Relaxed structures from a DFT study of a free-standing 0.66 nm diameter [110] nanowire of NbP (I41md); 10 atoms per repeat

They can include metastable forms, forms that only their symmetry keeps from distorting, and reference structures, such as a clean host or a free molecule. Many lattices were held, and may come from another functional.

A wire (5 Nb and 5 P atoms), relaxed in PBEsol:
10
Lattice="4.7377 0 0 0 16.7 0 0 -8.35 14.4626" pbc="T F F"
P 2.369 4.175 4.827
Nb 0 4.175 5.687
P 4.426 1.813 6.556
Nb 2.068 2.517 6.628
Nb 2.67 5.833 6.629
P 0.313 6.537 6.555
Nb 3.651 3.274 8.604
Nb 1.086 5.076 8.604
P 1.285 2.656 9.112
P 3.452 5.694 9.112

A wire (5 Nb and 5 P atoms), relaxed in r2SCAN:
10
Lattice="4.7377 0 0 0 16.7 0 0 -8.35 14.4626" pbc="T F F"
P 2.369 4.175 4.813
Nb 0 4.175 5.67
P 4.391 1.785 6.51
P 0.348 6.565 6.51
Nb 2.031 2.502 6.637
Nb 2.708 5.849 6.638
Nb 3.67 3.248 8.605
Nb 1.066 5.101 8.604
P 1.308 2.673 9.163
P 3.428 5.677 9.163
